Relaxed structures: amorphous As23S69Se8

A learned potential made each cell by melting and quenching, and DFT then relaxed it at 0 K.

A cell of the glass, with its volume free (As22S67Se8), relaxed in r2SCAN+rVV10:
97
Lattice="13.8416 0 0 0 13.8416 0 0 0 13.8416" pbc="T T T"
S 8.351 4.396 0.046
As 12.181 6.152 0.025
S 12.934 3.999 0.149
S 8.509 10.109 0.098
S 3.334 9.478 0.243
S 9.971 12.885 0.277
S 8.065 12.054 0.461
S 5.736 6.748 0.645
S 1.44 13.326 0.93
S 9.944 2.171 1.435
S 8.952 7.287 1.404
S 5.688 0.797 1.599
S 13.406 7.273 1.6
As 9.587 5.136 1.784
Se 11.919 1.164 1.925
S 11.614 9.982 2.515
S 3.997 1.312 2.645
As 11.649 7.726 2.926
As 0.395 12.833 2.873
S 12.909 2.765 3.092
S 1.987 5.166 3.116
S 1.069 10.674 3.104
Se 4.118 4.904 3.341
S 6.68 8.765 3.303
S 9.856 10.544 3.382
S 8.176 4.586 3.556
S 4.758 9.249 3.863
S 8.632 0.31 3.985
Se 4.495 2.726 4.258
S 7.27 12.706 4.322
S 4.548 11.204 4.399
Se 1.905 13.654 4.567
As 10.73 13.39 4.671
S 8.779 6.106 4.789
S 13.117 2.207 5.049
S 12.673 7.664 4.997
S 1.393 5.564 5.125
S 13.225 5.674 5.115
As 6.9 7.373 5.11
As 0.235 10.494 5.185
S 10.266 11.256 5.27
S 2.109 9.472 5.908
S 0.461 12.684 5.922
S 11.283 2.419 6.004
S 8.071 8.926 6.248
S 4.94 11.508 6.41
As 6.572 13.154 6.444
S 10.874 0.55 6.739
Se 5.775 4.486 6.887
S 2.481 2.462 7.266
S 7.373 2.992 7.278
S 3.121 0.593 7.636
S 8.245 12.069 7.555
Se 1.308 8.752 7.814
S 8.936 4.05 8.06
S 0.498 4.674 8.345
As 8.322 8.067 8.325
S 0.838 2.723 8.626
S 3.671 6.288 8.722
S 10.074 9.484 8.737
As 1.832 10.743 9.075
As 4.797 0.854 9.214
As 4.95 4.465 9.175
S 6.685 9.399 9.208
S 11.007 6.066 9.387
S 8.178 12.796 9.492
S 13.489 11.253 9.555
Se 1.774 5.858 9.749
S 4.757 12.516 9.896
S 10.151 13.106 9.918
As 11.473 8.265 10.047
S 13.495 13.252 10.022
S 10.424 1.334 10.211
As 8.264 4.006 10.22
S 6.644 5.656 10.181
S 2.423 9.374 10.81
S 3.458 1.623 10.908
S 10.145 5.103 10.958
S 7.006 9.078 11.191
S 5.703 12.94 11.643
As 8.977 10.147 11.677
S 0.734 13.644 11.712
S 10.42 8.393 12.036
S 11.207 1.493 12.075
As 0.303 4.333 12.113
S 13.558 6.56 12.118
S 3.997 4.706 12.266
As 2.349 10.824 12.534
As 4.488 6.921 12.611
As 4.108 0.437 12.689
S 0.165 10.515 13.095
As 9.358 1.115 13.382
Se 2.269 4.235 13.546
As 7.717 6.59 13.468
As 13.493 12.668 13.49
S 5.618 1.839 13.676
S 2.668 7.564 13.821

A cell of the glass, with its volume free (As24S71Se8), relaxed in r2SCAN+rVV10:
103
Lattice="13.9763 0 0 0 13.9763 0 0 0 13.9763" pbc="T T T"
S 7.33 6.205 0.074
S 11.346 7.185 0.093
As 3.902 0.767 0.317
S 1.589 11.73 0.358
S 0.539 1.01 0.924
As 11.581 2.546 1.024
S 3.972 8.909 1.062
S 9.9 4.045 1.321
As 13.041 6.102 1.328
Se 0.914 7.583 1.28
As 6.935 10.746 1.345
As 5.475 5.476 1.428
S 6.902 13.045 1.419
S 10.982 8.456 1.631
S 3.078 3.482 1.817
S 4.702 10.621 1.843
As 10.023 12.691 2.11
As 1.141 13.142 2.134
S 3.333 13.676 2.244
S 6.474 3.754 2.512
As 0.017 9.459 2.624
S 9.756 0.682 2.947
As 4.884 2.202 3.019
As 1.238 3.567 3.035
S 5.723 7.068 3.05
S 12.109 12.42 3.007
Se 9.518 7.553 3.069
S 9.719 4.19 3.346
S 1.841 10.026 3.849
S 10.694 5.888 3.959
S 9.138 11.398 3.971
S 1.832 5.271 4.406
S 6.762 1.479 4.521
S 1.849 1.837 4.49
Se 12.935 8.494 4.57
As 11.536 13.815 4.658
As 7.086 6.424 4.769
S 3.716 2.344 5.02
S 6.632 13.529 4.962
S 0.074 5.323 5.483
S 9.837 12.378 5.555
As 0.601 9.753 5.806
As 4.493 13.023 5.781
S 5.837 4.807 5.888
S 13.359 12.811 5.935
Se 4.383 8.069 6
S 6.687 8.269 5.953
S 12.848 2.342 6.121
Se 8.985 3.38 6.742
S 0.043 3.877 6.914
S 5.548 11.41 6.893
As 0.159 0.612 6.985
S 10.066 7.628 6.981
S 1.783 8.238 7.015
As 3.708 9.948 7.27
S 9.018 1.294 7.351
S 4.34 0.662 7.521
S 3.204 4.884 7.636
S 10.745 4.374 7.658
S 2.096 12.116 7.83
As 5.381 5.635 7.942
S 10.791 9.207 8.012
S 12.834 9.025 8.056
As 9.645 6.064 8.678
S 12.922 0.317 8.94
As 13.155 6.917 8.961
S 9.368 11.904 9.017
S 8.013 0.999 9.151
S 4.71 13.649 9.189
S 4.636 9.625 9.331
S 6.183 3.958 9.373
S 2.463 4.71 9.495
S 7.733 10.78 9.542
S 2.9 12.497 9.548
S 12.879 2.233 9.591
S 2.271 2.616 9.839
S 3.666 7.939 9.998
S 11.229 6.686 10.145
Se 9.433 13.729 10.27
S 8.341 8.998 10.365
S 0.529 2.503 10.856
S 0.419 7.382 10.861
S 0.69 9.384 11.009
As 6.069 5.346 11.137
S 11.659 10.47 11.288
S 6.129 0.198 12.118
As 4.543 7.866 12.148
S 10.155 11.059 12.536
Se 4.426 4.319 12.597
S 7.8 4.866 12.587
As 8.782 9.214 12.59
S 3.174 6.164 12.783
As 13.284 9.897 12.76
S 4.501 13.141 12.766
S 0.134 12.017 12.917
Se 6.728 10.425 12.952
S 12.388 3.645 13.145
S 3.169 9.359 13.166
S 10.581 1.323 13.295
S 1.833 0.965 13.352
As 7.903 13.387 13.369
S 8.557 1.574 13.507
S 0.032 4.763 13.754

A cell of the glass, with its volume free (As22S67Se8), relaxed in r2SCAN+rVV10:
97
Lattice="13.7327 0 0 0 13.7327 0 0 0 13.7327" pbc="T T T"
S 13.23 5.463 0.082
S 3.07 10.653 0.241
S 11.495 6.451 0.542
S 2.358 2.982 0.627
S 8.196 8.242 0.629
As 5.296 10.598 0.674
As 1.021 6.969 0.953
As 10.234 11.13 1.212
S 12.146 12.391 1.236
Se 10.383 1.485 1.307
As 6.658 5.326 1.516
S 10.377 5.079 1.623
S 6.552 7.608 1.625
S 5.867 12.495 1.83
S 4.431 5.194 1.932
S 2.508 13.446 2.196
S 11.268 9.464 2.365
As 12.998 3.344 2.47
S 3.334 10.308 3.218
As 7.424 11.508 3.199
As 1.514 11.702 3.174
Se 5.153 1.828 3.285
S 11.38 4.743 3.353
S 8.079 13.653 3.589
S 12.948 1.372 3.679
S 7.104 4.653 3.68
S 9.955 8.554 3.662
S 0.898 4.279 3.783
As 2.929 1.187 3.919
As 4.909 4.147 3.947
As 2.495 8.372 4.097
S 0.262 8.765 4.263
As 9.806 13.583 5.069
S 9.984 2.124 5.167
Se 6.443 10.855 5.311
S 1.608 12.482 5.335
S 3.461 13.327 5.448
S 13.579 4.154 5.522
S 10.839 8.771 5.488
As 13.418 1.856 5.801
As 6.534 13.084 6.247
S 10.044 10.496 6.279
As 0.409 7.991 6.471
Se 2.689 8.793 6.484
S 11.283 1.964 6.716
S 6.256 2.706 6.753
Se 9.912 5.341 6.758
S 2.928 2.891 6.872
S 2.599 4.977 6.885
S 8.666 13.25 7.01
As 13.128 11.476 7.174
S 4.434 5.683 7.309
S 5.941 8.598 7.701
S 7.871 2.896 8.008
S 13.11 9.351 7.961
S 11.409 6.225 8.068
S 8.221 4.901 8.174
S 7.907 8.207 8.155
Se 9.24 9.915 8.307
As 4.63 2.595 8.373
S 1.049 12.469 8.445
S 5.979 12.735 8.492
S 4.436 11.408 8.561
S 11.586 12.359 8.595
As 12.901 4.622 8.792
S 4.714 4.751 9.109
S 0.681 6.23 9.324
S 5.119 9.6 9.292
As 13.271 12.98 10.03
S 9.766 2.208 10.263
S 9.179 0.35 10.674
S 13.393 7.243 10.839
S 2.592 0.73 10.923
S 11.812 2.285 10.931
S 2.471 2.714 10.9
S 12.148 4.259 10.936
S 13.33 11.006 11.236
S 9.389 7.058 11.266
Se 11.071 10.866 11.289
Se 7.083 4.866 11.54
S 6.28 1.278 11.641
As 1.443 8.264 11.812
S 6.044 6.856 11.967
As 7.684 8.375 12.039
S 3.408 11.347 11.997
S 5.478 11.289 12.211
S 9.03 5.397 12.362
As 8.044 0.376 12.747
As 3.918 3.415 12.698
S 1.522 0.213 12.802
S 2.498 6.599 13.035
S 4.86 1.426 13.14
S 10.624 9.786 13.099
S 0.827 1.991 13.362
S 8.907 2.273 13.609
S 0.184 8.813 13.616
S 11.688 0.171 13.712

A cell of the glass, with its volume free (As24S71Se8), relaxed in r2SCAN+rVV10:
103
Lattice="14.0948 0 0 0 14.0948 0 0 0 14.0948" pbc="T T T"
S 13.195 0.377 0.031
S 9.952 6.139 0.047
S 2.965 4.824 0.092
S 4.945 4.955 0.15
S 13.768 4.944 0.189
S 7.487 9.8 0.334
S 2.35 6.916 0.707
S 9.909 1.287 0.848
As 5.037 12.317 0.835
S 6.007 0.314 0.867
S 4.103 7.829 0.949
S 2.024 1.754 0.997
S 10.249 7.825 1.196
As 11.443 13.733 1.27
S 13.431 8.41 1.375
As 0.763 14.032 1.54
S 13.118 3.741 1.654
S 7.18 6.726 1.957
As 8.122 11.145 2.045
As 5.027 6.098 2.189
S 7.992 4.871 2.385
S 11.889 7.436 2.374
As 0.972 2.893 2.64
S 0.191 9.698 2.694
Se 5.81 11.322 2.837
S 13.121 11.405 2.802
As 5.511 0.635 3.047
S 5.108 2.885 3.21
S 14.06 1.01 3.419
S 8.785 9.611 3.599
S 7.694 0.628 3.677
As 9.575 5.454 3.921
Se 10.262 3.139 4.111
S 2.442 12.104 4.404
As 3.371 2.603 4.613
S 10.329 12.342 4.599
S 3.26 8.454 4.705
As 12.062 10.87 4.764
S 3.033 4.791 5.13
S 8.871 10.985 5.128
S 12.063 3.54 5.322
S 13.247 7.552 5.315
S 5.15 7.853 5.298
As 3.843 10.557 5.354
S 7.218 0.139 5.616
S 3.285 13.547 5.589
Se 7.853 5.543 5.673
S 11.226 7.426 5.905
S 13.416 11.933 6.242
S 13.879 6.064 6.636
S 4.46 2.314 6.66
Se 7.77 1.717 7.045
S 5.059 6.785 7.059
S 11.36 3.878 7.203
As 3.212 4.101 7.289
S 2.618 10.714 7.297
S 1.098 3.108 7.435
S 8.656 6.393 7.521
S 5.671 12.208 7.476
S 8.032 8.46 7.599
Se 9.915 0.949 7.67
As 11.846 6.112 7.665
As 3.434 12.708 7.798
S 12.458 11.104 7.861
As 9.359 12.75 8.05
S 2.274 7.415 8.116
S 1.536 1.437 8.54
S 9.543 9.375 8.564
As 4.341 8.278 8.664
S 0.811 8.62 8.835
S 11.498 12.572 8.915
Se 6.484 11.431 9.369
As 4.722 1.511 9.802
S 8.007 12.955 9.9
S 5.795 3.537 10.05
S 9.369 3.851 10.107
S 2.534 2.007 10.227
S 13.559 5.924 10.296
S 0.988 11.813 10.289
S 4.441 6.947 10.501
As 7.688 2.376 10.556
As 9.081 7.023 10.802
Se 9.016 9.438 10.751
As 0.492 7.865 10.951
S 2.409 10.559 11.008
Se 12.558 9.173 11.1
S 0.73 4.59 11.234
S 10.543 0.852 11.564
As 13.256 11.427 11.594
S 5.831 7.914 11.685
S 5.03 1.126 12.039
S 4.326 13.316 12.003
As 10.179 3.057 12.122
S 7.301 6.62 12.2
S 10.744 6.42 12.296
S 13.773 3.6 12.608
S 7.996 2.852 12.8
S 2.409 13.409 12.866
As 9.131 0.053 13.198
As 2.43 11.159 13.219
S 6.608 11.353 13.444
S 0.25 10.955 13.546
S 10.449 12.353 13.861

A cell of the glass, with its volume free (As22S67Se8), relaxed in r2SCAN+rVV10:
97
Lattice="13.7075 0 0 0 13.7075 0 0 0 13.7075" pbc="T T T"
Se 10.954 0.426 0.099
As 12.693 6.191 0.112
S 13.278 3.986 0.272
S 5.106 4.507 0.499
S 1.662 9.494 0.671
S 1.865 13.296 0.738
As 3.867 2.579 0.75
S 9.771 12.335 0.832
S 10.542 5.803 0.897
S 4.641 11.169 1.214
S 5.503 1.136 1.292
S 0.549 1.044 1.41
As 6.086 9.428 1.442
S 0.044 8.859 1.683
S 8.958 2.038 1.862
S 0.084 6.789 2.015
S 12.624 11.775 2.1
S 8.014 7.148 2.321
As 10.301 7.454 2.43
Se 3.052 10.223 2.385
S 7.807 10.424 2.744
As 10.892 2.634 2.942
S 8.005 3.384 3.215
As 13.506 13.598 3.249
S 5.399 1.183 3.333
S 7.33 12.335 3.256
S 11.62 10.864 3.644
As 3.624 13.486 3.574
S 5.162 5.403 3.788
S 0.803 3.283 3.852
S 11.564 0.751 4.006
Se 3.643 6.941 4.247
S 10.518 6.348 4.411
As 7.355 7.656 4.429
S 2.636 2.821 4.653
S 9.429 2.989 4.696
S 1.154 9.341 4.833
S 4.245 11.778 4.967
S 6.667 5.593 5.172
S 2.636 0.894 5.333
As 0.38 6.176 5.333
As 13.202 10.874 5.294
As 6.482 11.927 5.345
S 13.351 3.976 5.4
S 9.442 7.804 5.357
S 6.73 0.39 6.037
S 2.563 6.056 5.975
S 11.98 9.388 6.476
S 10.333 12.735 6.706
S 1.68 9.511 6.792
S 5.22 2.882 7.329
As 5.065 0.614 7.536
S 13.414 6.463 7.484
S 12.049 13.539 7.507
S 0.946 2.04 7.946
S 6.635 7.913 7.879
As 13.546 8.672 7.928
As 10.806 3.711 8.105
S 8.932 10.009 8.113
S 9.265 5.394 8.32
Se 8.913 12.268 8.307
S 5.489 11.009 8.473
Se 1.989 3.872 8.552
As 12.998 11.906 8.816
S 1.483 12.705 8.776
S 4.062 3.266 8.98
S 5.463 6.645 8.991
S 9.675 2.076 9.106
S 3.593 7.421 9.067
As 7.086 9.579 9.364
S 6.179 0.315 9.568
S 1.382 0.823 9.603
S 12.304 4.413 9.765
S 5.129 12.313 10.006
As 7.823 3.102 10.062
S 8.735 5.157 10.268
As 11.43 9.416 10.296
S 12.186 12.952 10.616
Se 3.594 8.95 10.707
S 12.639 2.815 10.956
S 10.866 7.411 11.211
S 13.493 9.803 11.363
S 9.967 10.497 11.636
S 2.488 5.011 11.905
As 4.699 4.239 12.013
As 9.152 0.498 12.076
S 4.101 2.052 12.256
Se 1.468 12.815 12.335
Se 8.108 2.627 12.432
As 12.969 11.742 12.394
S 4.097 7.779 12.501
S 7.725 7.916 12.506
S 11.785 3.215 12.785
As 9.883 8.581 12.897
S 6.938 9.723 13.035
S 2.517 6.644 13.122
S 7.998 12.959 13.588

A cell of the glass, with its volume free (As24S71Se8), relaxed in r2SCAN+rVV10:
103
Lattice="14.0314 0 0 0 14.0314 0 0 0 14.0314" pbc="T T T"
As 0.473 3.231 0.206
Se 8.618 3.382 0.188
S 4.507 9.766 0.238
S 10.746 10.061 0.24
S 2.204 6.218 0.5
S 5.794 6.33 0.502
S 2.495 2.291 0.797
S 11.902 1.099 0.908
As 4.046 5.232 1.408
S 11.246 6.8 1.393
As 9.084 7.412 1.483
As 7.035 0.578 1.658
S 13.633 1.659 1.735
S 7.313 2.872 1.855
S 1.644 7.435 2.043
S 9.097 13.821 2.036
As 5.774 9.332 2.068
As 10.838 10.421 2.532
S 6.525 11.43 2.537
S 12.851 9.297 2.642
As 4.378 1.588 3.24
S 13.334 4.952 3.18
S 9.271 8.959 3.157
S 3.068 12.688 3.195
S 10.177 4.269 3.434
S 0.011 10.793 3.352
As 11.453 6.185 3.582
S 4.168 9.551 3.663
S 6.302 0.459 3.823
Se 1.039 6.151 3.761
S 7.023 5.608 3.857
As 9.493 0.655 4.119
As 4.901 11.637 4.14
S 11.743 0.194 4.171
S 2.922 0.314 4.386
S 4.432 3.412 4.58
S 6.695 7.358 4.834
Se 8.631 4.495 4.957
S 9.072 12.837 5.401
Se 0.115 10.632 5.579
As 11.336 12.536 5.608
S 3.476 6.888 5.75
S 2.211 10.175 6.151
S 5.453 6.903 6.411
S 10.476 8.925 6.4
S 4.079 2.933 6.53
S 2.072 3.358 6.819
S 11.504 4.967 6.79
S 8.516 9.398 6.81
S 2.431 8.233 6.881
S 1.113 1.6 7.126
S 13.157 7.56 7.259
S 5.206 10.5 7.263
S 12.006 13.79 7.421
S 13.317 5.542 7.523
S 4.379 12.379 7.511
As 6.862 0.807 7.614
S 10.308 5.863 8.225
S 8.462 10.814 8.278
As 11.186 7.997 8.377
S 8.792 0.19 8.622
S 12.909 10.725 8.812
S 5.432 13.484 8.836
S 6.866 2.699 8.913
Se 11.463 12.223 8.943
S 4.152 5.539 9.149
S 4.933 9.731 9.177
As 1.251 1.592 9.454
S 1.426 13.317 9.534
As 6.682 8.335 9.636
S 3.462 1.906 9.693
As 2.06 6.322 9.733
S 8.469 9.75 10.05
S 11.868 3.527 10.084
Se 1.402 9.521 10.184
As 8.438 1.709 10.269
As 3.914 3.887 10.713
S 11.433 0.077 10.806
S 13.245 6.614 10.826
S 1.813 4.596 11.194
As 11.315 5.399 11.206
S 2.61 7.983 11.175
S 0.419 12.851 11.222
S 7.212 12.619 11.408
S 6.803 0.619 11.538
S 7.456 5.473 11.725
S 6.207 8.449 11.845
As 13.654 9.905 11.839
Se 3.816 11.987 11.811
As 11.992 2.424 12.083
As 5.415 6.357 12.281
S 0.169 1.933 12.441
S 7.3 3.561 12.392
S 10.838 13.168 12.523
Se 13.391 7.647 12.77
As 1.824 12.53 13.035
S 11.756 4.378 13.244
S 7.161 11.955 13.308
S 0.869 10.53 13.638
S 9.059 9.014 13.909
S 3.982 3.428 14.021
As 4.889 11.974 13.972
S 12.268 13.237 13.96
